Relaxed structures: P6/mmm NdGa2(0001) on R-3m Bi2Te2S(0001)

1 cell of NdGa2(0001) on 1 of Bi2Te2S(0001), with [2-1-10] along [1-210]; the film is strained by +0.6% and +0.6% in the plane and −0.7% along its normal. The learned potential PET-MAD placed the film on the substrate, for up to three pairs of terminations. DFT then relaxed up to 6 Å on each side of the interface, with the rest of the substrate held and the rest of the film rigid, and the same atoms of each slab alone.

The interface (6 Bi, 6 Ga, 3 Nd, 3 S and 6 Te atoms), relaxed in r2SCAN+rVV10:
24
Lattice="4.2592 0 0 -2.1296 3.6886 0 0 0 53.76" pbc="T T F"
Te 0.006 0.003 6.731
Bi 2.135 1.235 8.503
S 0.005 2.462 10.245
Bi 0 0 11.969
Te 2.13 1.23 13.746
Te 0 2.459 16.926
Bi 0 0 18.703
S 2.13 1.23 20.433
Bi 0 2.459 22.163
Te 0 0 23.94
Te 2.13 1.23 27.119
Bi 0 2.459 28.897
S 4.248 0.005 30.799
Bi 2.083 1.255 32.309
Te -0.015 2.465 34.324
Nd 2.097 1.245 36.427
Ga 4.233 0.012 38.35
Ga -0.026 2.471 38.612
Nd 2.092 1.248 40.651
Ga 4.219 0.02 42.733
Ga -0.04 2.479 42.733
Nd 2.096 1.248 44.95
Ga 4.221 0.01 46.866
Ga -0.038 2.469 46.866

The strained slab of P6/mmm NdGa2(0001) alone (6 Ga and 3 Nd atoms), relaxed in r2SCAN+rVV10:
9
Lattice="4.2592 0 0 -2.1296 3.6886 0 0 0 24" pbc="T T F"
Nd 2.122 1.229 6.934
Ga 4.249 0.001 8.904
Ga -0.01 2.461 8.889
Nd 2.121 1.231 11.085
Ga 4.248 0.002 13.149
Ga -0.011 2.461 13.149
Nd 2.126 1.23 15.365
Ga -0.008 2.451 17.281
Ga 2.121 3.68 17.281

The interface (6 Bi, 6 Ga, 3 Nd, 3 S and 6 Te atoms), relaxed in r2SCAN+rVV10:
24
Lattice="4.2592 0 0 -2.1296 3.6886 0 0 0 56" pbc="T T F"
Te 0.006 0.003 7.557
Bi 2.135 1.235 9.328
S 0.005 2.462 11.071
Bi 0 0 12.795
Te 2.13 1.23 14.572
Te 0 2.459 17.752
Bi 0 0 19.529
S 2.13 1.23 21.259
Bi 0 2.459 22.989
Te 0 0 24.766
Te 2.13 1.23 27.945
Bi 0 2.459 29.722
S 4.251 0.004 31.489
Bi 2.106 1.243 33.177
Te -0.025 2.473 34.998
Ga -0.014 2.459 37.803
Ga 4.245 0 38.046
Nd 2.122 1.226 39.779
Ga -0.005 2.454 41.898
Ga 2.124 3.683 41.898
Nd 2.133 1.224 44.098
Ga -0.002 2.451 46.439
Ga 2.128 3.679 46.413
Nd 2.126 1.225 48.37

The strained slab of P6/mmm NdGa2(0001) alone (6 Ga and 3 Nd atoms), relaxed in r2SCAN+rVV10:
9
Lattice="4.2592 0 0 -2.1296 3.6886 0 0 0 24" pbc="T T F"
Ga -0.007 2.454 6.82
Ga 2.136 3.676 6.82
Nd 2.129 1.221 8.648
Ga -0.002 2.451 10.824
Ga 2.128 3.681 10.824
Nd 2.136 1.221 13.024
Ga 2.132 3.676 15.34
Ga 0.002 2.448 15.365
Nd 2.129 1.222 17.296
